Relaxed crystal structures

KSc2Ta2N5 (R-3m), relaxed in r2SCAN+rVV10:
{"group": "R-3m", "cell": {"a": 3.131, "c": 42.202}, "sites": [["K", "3a", 0, 0, 0], ["Ta", "6c", 0, 0, 0.4075], ["Sc", "6c", 0, 0, 0.197], ["N", "6c", 0, 0, 0.2845], ["N", "6c", 0, 0, 0.1041], ["N", "3b", 0, 0, 0.5]]}

NaSc2Ta2N5 (R-3m), relaxed in r2SCAN+rVV10:
{"group": "R-3m", "cell": {"a": 3.118, "c": 40.067}, "sites": [["Na", "3a", 0, 0, 0], ["Ta", "6c", 0, 0, 0.4024], ["Sc", "6c", 0, 0, 0.1986], ["N", "6c", 0, 0, 0.2912], ["N", "6c", 0, 0, 0.1006], ["N", "3b", 0, 0, 0.5]]}

Au2Sc3Ta2N4 (P-3m1), no spin, relaxed in r2SCAN+rVV10:
{"group": "P-3m1", "cell": {"a": 3.09, "c": 17.095}, "sites": [["Sc", "1a", 0, 0, 0], ["N", "2d", "1/3", "2/3", 0.0765], ["Ta", "2d", "2/3", "1/3", 0.1541], ["N", "2d", "1/3", "2/3", 0.2314], ["Sc", "2c", 0, 0, 0.3055], ["Au", "2d", "2/3", "1/3", 0.4306]]}

BaSc2Ta2N5 (R-3m), relaxed in r2SCAN+rVV10:
{"group": "R-3m", "cell": {"a": 3.135, "c": 42.746}, "sites": [["Ba", "3a", 0, 0, 0], ["Ta", "6c", 0, 0, 0.4079], ["Sc", "6c", 0, 0, 0.1362], ["N", "6c", 0, 0, 0.2863], ["N", "6c", 0, 0, 0.2272], ["N", "3b", 0, 0, 0.5]]}

KTaN2 (R-3m), no spin, relaxed in r2SCAN+rVV10:
{"group": "R-3m", "cell": {"a": 3.146, "c": 18.952}, "sites": [["K", "3a", 0, 0, 0], ["Ta", "3b", 0, 0, 0.5], ["N", "6c", 0, 0, 0.2235]]}

KSc2HfTaN5 (R3m), relaxed in r2SCAN+rVV10:
{"group": "R3m", "cell": {"a": 3.176, "c": 42.334}, "sites": [["K", "3a", 0, 0, 0], ["N", "3a", 0, 0, 0.7159], ["Ta", "3a", 0, 0, 0.4072], ["N", "3a", 0, 0, 0.1034], ["Sc", "3a", 0, 0, 0.8023], ["N", "3a", 0, 0, 0.4987], ["Sc", "3a", 0, 0, 0.1962], ["N", "3a", 0, 0, 0.8932], ["Hf", "3a", 0, 0, 0.5935], ["N", "3a", 0, 0, 0.284]]}

KSc2HfTaN5 (R3m), relaxed in r2SCAN:
{"group": "R3m", "cell": {"a": 3.183, "c": 42.477}, "sites": [["K", "3a", 0, 0, 0], ["N", "3a", 0, 0, 0.7162], ["Ta", "3a", 0, 0, 0.4074], ["N", "3a", 0, 0, 0.1035], ["Sc", "3a", 0, 0, 0.8023], ["N", "3a", 0, 0, 0.4987], ["Sc", "3a", 0, 0, 0.1961], ["N", "3a", 0, 0, 0.8931], ["Hf", "3a", 0, 0, 0.5934], ["N", "3a", 0, 0, 0.2837]]}

KSc2HfTaN5 (P63/mmc), relaxed in r2SCAN+rVV10:
{"group": "P6_3/mmc", "cell": {"a": 3.165, "c": 56.672}, "sites": [["Ta", "2a", 0, 0, 0], ["N", "4f", "1/3", "2/3", 0.0189], ["K", "4f", "2/3", "1/3", 0.0556], ["N", "4e", 0, 0, 0.0928], ["Hf", "4f", "1/3", "2/3", 0.1106], ["N", "4f", "2/3", "1/3", 0.1359], ["Sc", "4e", 0, 0, 0.1585], ["N", "4f", "1/3", "2/3", 0.1815], ["Sc", "4f", "2/3", "1/3", 0.2042], ["N", "4e", 0, 0, 0.227], ["Ta", "2c", "1/3", "2/3", 0.25]]}
